Relaxed structures from a DFT study of these cases:
- the reaction Hhfac → hfac* + H* (by O-H scission; Hhfac = hexafluoroacetylacetone (enol)) on bare Cu(111)
- the reaction Hhfac → C5HF6O2* + H* (by C-H scission; Hhfac = hexafluoroacetylacetone (enol)) on bare Cu(111)
- hexafluoroacetylacetone (enol) adsorbed on bare Cu(111)

They can include metastable forms and reference structures, such as a clean host or a free molecule. Learned potentials proposed many of the starting structures, and made any amorphous part.

A slab (C5Cu64F6H2O2), relaxed in r2SCAN+rVV10 with the first 32 atoms held:
79
Lattice="10.07 0 0 -5.035 8.7209 0 0 0 27.5" pbc="T T F"
Cu 0 1.454 6
Cu 2.518 1.454 6
Cu 5.035 1.454 6
Cu 7.552 1.454 6
Cu -1.259 3.634 6
Cu 1.259 3.634 6
Cu 3.776 3.634 6
Cu 6.294 3.634 6
Cu -2.518 5.814 6
Cu 0 5.814 6
Cu 2.518 5.814 6
Cu 5.035 5.814 6
Cu -3.776 7.994 6
Cu -1.259 7.994 6
Cu 1.259 7.994 6
Cu 3.776 7.994 6
Cu 1.259 0.727 8.056
Cu 3.776 0.727 8.056
Cu 6.294 0.727 8.056
Cu 8.811 0.727 8.056
Cu 0 2.907 8.056
Cu 2.518 2.907 8.056
Cu 5.035 2.907 8.056
Cu 7.552 2.907 8.056
Cu -1.259 5.087 8.056
Cu 1.259 5.087 8.056
Cu 3.776 5.087 8.056
Cu 6.294 5.087 8.056
Cu -2.518 7.267 8.056
Cu 0 7.267 8.056
Cu 2.518 7.267 8.056
Cu 5.035 7.267 8.056
Cu 2.509 0.004 10.099
Cu 5.027 0.003 10.101
Cu 7.545 0.005 10.102
Cu 10.062 0.005 10.1
Cu 1.25 2.183 10.099
Cu 3.768 2.183 10.1
Cu 6.286 2.183 10.101
Cu 8.803 2.185 10.102
Cu -0.009 4.366 10.102
Cu 2.508 4.367 10.098
Cu 5.027 4.366 10.099
Cu 7.545 4.365 10.103
Cu -1.267 6.546 10.102
Cu 1.251 6.547 10.103
Cu 3.768 6.547 10.1
Cu 6.286 6.547 10.1
Cu -0.009 1.458 12.139
Cu 2.506 1.457 12.137
Cu 5.023 1.457 12.135
Cu 7.544 1.46 12.141
Cu -1.266 3.637 12.144
Cu 1.247 3.638 12.128
Cu 3.764 3.638 12.126
Cu 6.284 3.639 12.13
Cu -2.529 5.821 12.136
Cu -0.01 5.823 12.14
Cu 2.509 5.821 12.134
Cu 5.025 5.822 12.132
Cu -3.786 8.001 12.14
Cu -1.271 8.001 12.137
Cu 1.25 8.005 12.141
Cu 3.768 8.003 12.138
F 5.893 3.596 15.052
F 2.623 5.501 15.177
H -1.559 6.108 15.178
O 0.046 6.179 15.187
F 2.083 3.398 15.264
O -2.397 5.557 15.31
C 0.31 4.993 15.428
C -1.981 4.335 15.517
F 7.35 2.097 15.638
C -0.667 3.962 15.554
H -0.387 2.936 15.732
C 1.779 4.626 15.717
C 6.963 3.362 15.821
F 1.97 4.625 17.048
F 6.582 3.503 17.1

A slab (C5Cu64F6H2O2), relaxed in r2SCAN+rVV10 with the first 32 atoms held:
79
Lattice="10.07 0 0 -5.035 8.7209 0 0 0 27.5" pbc="T T F"
Cu 0 1.454 6
Cu 2.518 1.454 6
Cu 5.035 1.454 6
Cu 7.552 1.454 6
Cu -1.259 3.634 6
Cu 1.259 3.634 6
Cu 3.776 3.634 6
Cu 6.294 3.634 6
Cu -2.518 5.814 6
Cu 0 5.814 6
Cu 2.518 5.814 6
Cu 5.035 5.814 6
Cu -3.776 7.994 6
Cu -1.259 7.994 6
Cu 1.259 7.994 6
Cu 3.776 7.994 6
Cu 1.259 0.727 8.056
Cu 3.776 0.727 8.056
Cu 6.294 0.727 8.056
Cu 8.811 0.727 8.056
Cu 0 2.907 8.056
Cu 2.518 2.907 8.056
Cu 5.035 2.907 8.056
Cu 7.552 2.907 8.056
Cu -1.259 5.087 8.056
Cu 1.259 5.087 8.056
Cu 3.776 5.087 8.056
Cu 6.294 5.087 8.056
Cu -2.518 7.267 8.056
Cu 0 7.267 8.056
Cu 2.518 7.267 8.056
Cu 5.035 7.267 8.056
Cu -0.002 0.013 10.076
Cu 7.541 0.002 10.089
Cu -1.267 2.194 10.079
Cu 1.249 2.193 10.079
Cu 3.791 2.165 10.122
Cu 6.265 2.164 10.131
Cu -0.012 4.392 10.114
Cu 2.514 4.355 10.082
Cu 5.034 4.36 10.09
Cu 7.548 4.361 10.089
Cu 1.248 6.543 10.106
Cu 3.769 6.545 10.09
Cu 6.289 6.544 10.088
Cu -1.255 6.551 10.13
Cu -2.51 8.714 10.109
Cu -0.016 8.713 10.19
Cu -0.017 1.473 12.109
Cu 2.47 1.484 12.083
Cu 7.579 1.477 12.107
Cu -1.267 3.642 12.126
Cu 1.251 3.646 12.106
Cu 3.785 3.634 12.115
Cu 6.29 3.634 12.133
Cu -2.569 5.781 12.105
Cu 2.562 5.772 12.096
Cu 5.031 5.807 12.129
Cu -3.827 7.997 12.109
Cu 1.369 7.986 12.12
Cu 3.815 8.001 12.101
Cu 0.012 5.827 12.23
Cu -1.387 7.977 12.228
Cu 5.045 1.459 12.288
C 0.186 6.644 14.105
O 4.84 0.905 14.25
O 1.342 7.502 14.169
C -1.069 7.378 14.335
C 3.877 0.045 14.448
H 1.041 8.384 14.495
F 2.307 1.828 14.68
H -1.916 6.793 14.677
F 1.514 4.841 14.915
F -0.646 4.676 15.123
C 0.386 5.542 15.131
F -3.471 8.542 15.065
C 2.648 0.613 15.157
F 0.477 6.04 16.38
F 2.924 0.771 16.458

A slab (C5Cu64F6H2O2), relaxed in r2SCAN+rVV10 with the first 32 atoms held:
79
Lattice="10.07 0 0 -5.035 8.7209 0 0 0 27.5" pbc="T T F"
Cu 0 1.454 6
Cu 2.518 1.454 6
Cu 5.035 1.454 6
Cu 7.552 1.454 6
Cu -1.259 3.634 6
Cu 1.259 3.634 6
Cu 3.776 3.634 6
Cu 6.294 3.634 6
Cu -2.518 5.814 6
Cu 0 5.814 6
Cu 2.518 5.814 6
Cu 5.035 5.814 6
Cu -3.776 7.994 6
Cu -1.259 7.994 6
Cu 1.259 7.994 6
Cu 3.776 7.994 6
Cu 1.259 0.727 8.056
Cu 3.776 0.727 8.056
Cu 6.294 0.727 8.056
Cu 8.811 0.727 8.056
Cu 0 2.907 8.056
Cu 2.518 2.907 8.056
Cu 5.035 2.907 8.056
Cu 7.552 2.907 8.056
Cu -1.259 5.087 8.056
Cu 1.259 5.087 8.056
Cu 3.776 5.087 8.056
Cu 6.294 5.087 8.056
Cu -2.518 7.267 8.056
Cu 0 7.267 8.056
Cu 2.518 7.267 8.056
Cu 5.035 7.267 8.056
Cu 5.025 0.01 10.089
Cu 7.55 0.003 10.086
Cu -1.258 2.2 10.108
Cu 1.254 2.189 10.083
Cu 3.766 2.203 10.112
Cu 6.287 2.182 10.087
Cu -2.509 4.354 10.117
Cu -0.009 4.386 10.128
Cu 5.009 4.356 10.116
Cu -1.246 6.541 10.113
Cu 1.264 6.537 10.132
Cu 3.76 6.539 10.094
Cu 6.284 6.534 10.085
Cu -2.519 8.717 10.075
Cu 5.032 8.714 10.074
Cu 2.498 4.372 10.15
Cu -0.012 1.395 12.089
Cu 2.51 1.42 12.101
Cu 5.024 1.469 12.133
Cu 7.539 1.468 12.123
Cu 1.219 3.551 12.108
Cu 6.279 3.628 12.116
Cu -2.532 5.832 12.104
Cu 5.051 5.822 12.112
Cu -3.775 7.993 12.112
Cu -1.276 8.027 12.126
Cu 3.78 8.027 12.105
Cu 1.251 8.071 12.106
Cu -1.282 3.62 12.2
Cu 3.756 3.613 12.218
Cu -0.015 5.912 12.207
Cu 2.572 5.885 12.198
O 0.152 3.838 13.869
C 2.646 5.465 14.177
O 2.936 4.074 14.344
C 0.136 5.111 14.276
C 1.28 5.902 14.385
H 2.103 3.608 14.527
F -2.223 5.023 14.671
F 4.91 5.876 14.768
H 1.149 6.905 14.777
F 3.52 7.548 14.895
C 3.632 6.212 15.044
C -1.052 5.507 15.137
F -1.181 6.838 15.256
F -0.905 5.003 16.375
F 3.448 5.949 16.351

A slab (C5Cu64F6H2O2), relaxed in r2SCAN+rVV10 with the first 32 atoms held:
79
Lattice="10.07 0 0 -5.035 8.7209 0 0 0 27.5" pbc="T T F"
Cu 0 1.454 6
Cu 2.518 1.454 6
Cu 5.035 1.454 6
Cu 7.552 1.454 6
Cu -1.259 3.634 6
Cu 1.259 3.634 6
Cu 3.776 3.634 6
Cu 6.294 3.634 6
Cu -2.518 5.814 6
Cu 0 5.814 6
Cu 2.518 5.814 6
Cu 5.035 5.814 6
Cu -3.776 7.994 6
Cu -1.259 7.994 6
Cu 1.259 7.994 6
Cu 3.776 7.994 6
Cu 1.259 0.727 8.056
Cu 3.776 0.727 8.056
Cu 6.294 0.727 8.056
Cu 8.811 0.727 8.056
Cu 0 2.907 8.056
Cu 2.518 2.907 8.056
Cu 5.035 2.907 8.056
Cu 7.552 2.907 8.056
Cu -1.259 5.087 8.056
Cu 1.259 5.087 8.056
Cu 3.776 5.087 8.056
Cu 6.294 5.087 8.056
Cu -2.518 7.267 8.056
Cu 0 7.267 8.056
Cu 2.518 7.267 8.056
Cu 5.035 7.267 8.056
Cu 2.509 0.005 10.1
Cu 5.025 0.005 10.1
Cu 7.543 0.005 10.098
Cu 10.064 0.004 10.096
Cu 1.252 2.185 10.1
Cu 3.768 2.185 10.101
Cu 6.284 2.186 10.104
Cu 8.802 2.186 10.102
Cu -0.008 4.364 10.106
Cu 2.508 4.363 10.103
Cu 5.025 4.364 10.101
Cu 7.543 4.365 10.104
Cu -1.268 6.546 10.1
Cu 1.25 6.546 10.099
Cu 3.768 6.544 10.097
Cu 6.285 6.545 10.098
Cu -0.007 1.459 12.126
Cu 2.509 1.458 12.138
Cu 5.022 1.459 12.141
Cu 7.541 1.458 12.134
Cu -1.273 3.64 12.143
Cu 1.249 3.635 12.15
Cu 3.765 3.638 12.141
Cu 6.28 3.639 12.14
Cu -2.528 5.822 12.137
Cu -0.012 5.823 12.134
Cu 2.507 5.817 12.128
Cu 5.028 5.82 12.133
Cu -3.784 7.999 12.135
Cu -1.271 8.001 12.14
Cu 1.246 8.002 12.131
Cu 3.768 8 12.124
F 2.753 6.301 15.032
F -0.007 0.673 15.213
F 7.952 1.176 15.152
O -1.515 3.777 15.162
H -0.703 5.168 15.163
O 0.177 5.649 15.297
C -0.587 2.986 15.38
C 0.784 3.369 15.489
C 1.065 4.706 15.479
H 1.564 2.64 15.644
F 3.387 4.308 15.613
C 9.126 1.516 15.675
C 2.451 5.242 15.794
F 9.054 1.352 17.008
F 2.496 5.638 17.074

A slab (C5Cu64F6H2O2), relaxed in r2SCAN+rVV10 with the first 32 atoms held:
79
Lattice="10.07 0 0 -5.035 8.7209 0 0 0 27.5" pbc="T T F"
Cu 0 1.454 6
Cu 2.518 1.454 6
Cu 5.035 1.454 6
Cu 7.552 1.454 6
Cu -1.259 3.634 6
Cu 1.259 3.634 6
Cu 3.776 3.634 6
Cu 6.294 3.634 6
Cu -2.518 5.814 6
Cu 0 5.814 6
Cu 2.518 5.814 6
Cu 5.035 5.814 6
Cu -3.776 7.994 6
Cu -1.259 7.994 6
Cu 1.259 7.994 6
Cu 3.776 7.994 6
Cu 1.259 0.727 8.056
Cu 3.776 0.727 8.056
Cu 6.294 0.727 8.056
Cu 8.811 0.727 8.056
Cu 0 2.907 8.056
Cu 2.518 2.907 8.056
Cu 5.035 2.907 8.056
Cu 7.552 2.907 8.056
Cu -1.259 5.087 8.056
Cu 1.259 5.087 8.056
Cu 3.776 5.087 8.056
Cu 6.294 5.087 8.056
Cu -2.518 7.267 8.056
Cu 0 7.267 8.056
Cu 2.518 7.267 8.056
Cu 5.035 7.267 8.056
Cu -0.001 0.008 10.089
Cu 2.522 0.012 10.08
Cu 5.042 0.002 10.101
Cu 1.23 2.177 10.114
Cu 3.763 2.194 10.079
Cu 6.298 2.172 10.111
Cu 8.794 2.156 10.139
Cu -0.006 4.362 10.09
Cu 2.511 4.388 10.113
Cu 5.029 4.356 10.082
Cu 7.547 4.358 10.088
Cu -1.258 6.545 10.093
Cu 1.264 6.55 10.122
Cu 6.288 6.542 10.077
Cu 3.766 6.555 10.119
Cu 7.536 0.001 10.159
Cu 2.516 1.463 12.12
Cu 4.976 1.489 12.099
Cu -1.271 3.646 12.105
Cu 1.263 3.638 12.113
Cu 3.77 3.644 12.13
Cu 6.276 3.656 12.127
Cu -2.521 5.805 12.119
Cu -0.023 5.794 12.118
Cu 5.067 5.791 12.101
Cu -3.719 7.968 12.084
Cu -1.289 8 12.114
Cu 3.862 7.972 12.109
Cu 0.033 1.45 12.197
Cu 7.473 1.505 12.229
Cu 2.538 5.812 12.208
Cu 1.17 7.971 12.19
O 9.227 0.324 13.866
C 1.514 7.743 14.17
C 8.147 0.986 14.292
O 2.562 6.778 14.33
C 6.882 0.416 14.401
H 3.385 7.247 14.544
F -0.633 2.965 14.673
H 6.093 1.039 14.809
F 0.004 6.007 14.766
F -0.716 8.058 14.906
C 0.374 7.276 15.045
C 8.424 2.21 15.149
F 7.35 3.005 15.276
F 0.703 7.293 16.35
F 8.792 1.827 16.384

A slab (C5Cu64F6H2O2), relaxed in r2SCAN+rVV10 with the first 32 atoms held:
79
Lattice="10.07 0 0 -5.035 8.7209 0 0 0 27.5" pbc="T T F"
Cu 0 1.454 6
Cu 2.518 1.454 6
Cu 5.035 1.454 6
Cu 7.552 1.454 6
Cu -1.259 3.634 6
Cu 1.259 3.634 6
Cu 3.776 3.634 6
Cu 6.294 3.634 6
Cu -2.518 5.814 6
Cu 0 5.814 6
Cu 2.518 5.814 6
Cu 5.035 5.814 6
Cu -3.776 7.994 6
Cu -1.259 7.994 6
Cu 1.259 7.994 6
Cu 3.776 7.994 6
Cu 1.259 0.727 8.056
Cu 3.776 0.727 8.056
Cu 6.294 0.727 8.056
Cu 8.811 0.727 8.056
Cu 0 2.907 8.056
Cu 2.518 2.907 8.056
Cu 5.035 2.907 8.056
Cu 7.552 2.907 8.056
Cu -1.259 5.087 8.056
Cu 1.259 5.087 8.056
Cu 3.776 5.087 8.056
Cu 6.294 5.087 8.056
Cu -2.518 7.267 8.056
Cu 0 7.267 8.056
Cu 2.518 7.267 8.056
Cu 5.035 7.267 8.056
Cu 2.512 0.006 10.098
Cu 5.028 0.005 10.101
Cu 7.547 0.004 10.105
Cu 10.06 0.005 10.101
Cu 1.252 2.183 10.099
Cu 3.77 2.185 10.102
Cu 6.287 2.184 10.1
Cu 8.804 2.184 10.1
Cu -0.008 4.363 10.1
Cu 2.511 4.363 10.101
Cu 5.029 4.364 10.101
Cu 7.546 4.363 10.1
Cu -1.266 6.546 10.099
Cu 1.251 6.545 10.1
Cu 3.77 6.547 10.105
Cu 6.287 6.545 10.097
Cu -0.009 1.46 12.136
Cu 2.51 1.462 12.137
Cu 5.028 1.46 12.138
Cu 7.545 1.46 12.141
Cu -1.268 3.638 12.141
Cu 1.248 3.636 12.134
Cu 3.771 3.64 12.139
Cu 6.288 3.636 12.138
Cu -2.528 5.817 12.132
Cu -0.011 5.817 12.131
Cu 2.508 5.819 12.129
Cu 5.031 5.817 12.136
Cu -3.782 8.002 12.125
Cu -1.268 7.999 12.135
Cu 1.249 8 12.135
Cu 3.77 8 12.152
F 2.089 5.639 15.132
F -1.223 7.711 15.117
O 3.899 7.605 15.232
H -4.783 8.389 15.228
F 3.668 4.155 15.277
C 4.306 6.452 15.436
O -3.776 8.368 15.351
F -1.642 5.621 15.532
C 5.681 6.093 15.539
C -3.474 7.109 15.522
H 5.991 5.07 15.685
C 3.256 5.358 15.708
C -2 6.877 15.814
F 3.057 5.27 17.034
F -1.766 7.094 17.118

A slab (C5Cu64F6H2O2), relaxed in r2SCAN+rVV10 with the first 32 atoms held:
79
Lattice="10.07 0 0 -5.035 8.7209 0 0 0 27.5" pbc="T T F"
Cu 0 1.454 6
Cu 2.518 1.454 6
Cu 5.035 1.454 6
Cu 7.552 1.454 6
Cu -1.259 3.634 6
Cu 1.259 3.634 6
Cu 3.776 3.634 6
Cu 6.294 3.634 6
Cu -2.518 5.814 6
Cu 0 5.814 6
Cu 2.518 5.814 6
Cu 5.035 5.814 6
Cu -3.776 7.994 6
Cu -1.259 7.994 6
Cu 1.259 7.994 6
Cu 3.776 7.994 6
Cu 1.259 0.727 8.056
Cu 3.776 0.727 8.056
Cu 6.294 0.727 8.056
Cu 8.811 0.727 8.056
Cu 0 2.907 8.056
Cu 2.518 2.907 8.056
Cu 5.035 2.907 8.056
Cu 7.552 2.907 8.056
Cu -1.259 5.087 8.056
Cu 1.259 5.087 8.056
Cu 3.776 5.087 8.056
Cu 6.294 5.087 8.056
Cu -2.518 7.267 8.056
Cu 0 7.267 8.056
Cu 2.518 7.267 8.056
Cu 5.035 7.267 8.056
Cu 2.51 0.018 10.107
Cu 7.548 0.017 10.11
Cu 10.048 0.009 10.136
Cu -1.257 2.176 10.13
Cu 1.246 2.171 10.128
Cu 3.753 2.175 10.113
Cu 6.299 2.178 10.118
Cu -0.005 4.367 10.078
Cu 2.518 4.385 10.107
Cu 5.026 4.358 10.086
Cu 7.54 4.363 10.088
Cu -1.266 6.55 10.091
Cu 1.253 6.547 10.084
Cu 3.773 6.542 10.077
Cu 6.287 6.543 10.083
Cu 0.011 8.716 10.114
Cu 5.025 1.458 12.131
Cu -1.268 3.698 12.088
Cu 1.25 3.695 12.083
Cu 3.774 3.653 12.121
Cu 6.276 3.657 12.127
Cu -2.525 5.825 12.132
Cu -0.024 5.825 12.124
Cu 5.043 5.797 12.117
Cu -3.779 7.946 12.094
Cu 3.766 7.939 12.144
Cu -1.255 7.99 12.119
Cu -0.009 1.475 12.197
Cu 2.551 1.469 12.2
Cu 7.5 1.495 12.189
Cu 2.509 5.822 12.186
Cu 1.243 7.988 12.175
H 2.499 7.27 13.122
O 1.388 1.331 13.933
O 8.674 1.383 13.922
C 1.225 1.878 15.063
C 8.85 1.916 15.057
F 3.004 3.422 15.182
F 7.096 3.489 15.168
F 3.458 1.354 15.64
F 6.612 1.432 15.644
C 0.005 2.162 15.676
C 2.524 2.301 15.761
C 7.56 2.366 15.755
H 0.01 2.613 16.656
F 2.352 2.558 17.062
F 7.74 2.631 17.054

A slab (C5Cu64F6H2O2), relaxed in r2SCAN+rVV10 with the first 32 atoms held:
79
Lattice="10.07 0 0 -5.035 8.7209 0 0 0 27.5" pbc="T T F"
Cu 0 1.454 6
Cu 2.518 1.454 6
Cu 5.035 1.454 6
Cu 7.552 1.454 6
Cu -1.259 3.634 6
Cu 1.259 3.634 6
Cu 3.776 3.634 6
Cu 6.294 3.634 6
Cu -2.518 5.814 6
Cu 0 5.814 6
Cu 2.518 5.814 6
Cu 5.035 5.814 6
Cu -3.776 7.994 6
Cu -1.259 7.994 6
Cu 1.259 7.994 6
Cu 3.776 7.994 6
Cu 1.259 0.727 8.056
Cu 3.776 0.727 8.056
Cu 6.294 0.727 8.056
Cu 8.811 0.727 8.056
Cu 0 2.907 8.056
Cu 2.518 2.907 8.056
Cu 5.035 2.907 8.056
Cu 7.552 2.907 8.056
Cu -1.259 5.087 8.056
Cu 1.259 5.087 8.056
Cu 3.776 5.087 8.056
Cu 6.294 5.087 8.056
Cu -2.518 7.267 8.056
Cu 0 7.267 8.056
Cu 2.518 7.267 8.056
Cu 5.035 7.267 8.056
Cu 2.519 0.001 10.087
Cu 5.031 0.033 10.125
Cu 7.541 0.005 10.096
Cu 10.066 -0.001 10.087
Cu 1.262 2.191 10.081
Cu 3.793 2.188 10.145
Cu 8.798 2.179 10.093
Cu -0.012 4.373 10.079
Cu 2.515 4.362 10.101
Cu 5.021 4.351 10.124
Cu 7.528 4.353 10.104
Cu -1.29 6.533 10.114
Cu 3.788 6.527 10.105
Cu 6.288 6.544 10.082
Cu 1.242 6.551 10.078
Cu 6.29 2.195 10.16
Cu 2.491 1.433 12.094
Cu 7.613 1.422 12.136
Cu 0.023 1.453 12.101
Cu -1.253 3.639 12.098
Cu 1.204 3.643 12.106
Cu -0.019 5.821 12.124
Cu 2.487 5.855 12.102
Cu -3.775 8.01 12.12
Cu -1.271 7.991 12.127
Cu 1.252 7.974 12.117
Cu 3.795 7.978 12.106
Cu 3.7 3.693 12.161
Cu -2.528 5.81 12.188
Cu 5.038 5.843 12.17
Cu 5.071 1.435 12.274
Cu 6.271 3.639 12.255
H 6.28 5.137 13.138
C 5.391 2.145 14.138
O 3.372 3.388 14.138
O 7.638 1.468 14.363
H 8.458 1.839 14.729
C 4.144 2.569 14.677
C 6.533 2.115 14.842
F 2.541 1.024 15.43
C 3.519 1.836 15.883
F 7.902 3.602 16.02
C 6.806 2.811 16.152
F 5.792 3.579 16.547
F 4.394 1.083 16.555
F 2.969 2.704 16.732
F 7.086 1.936 17.129
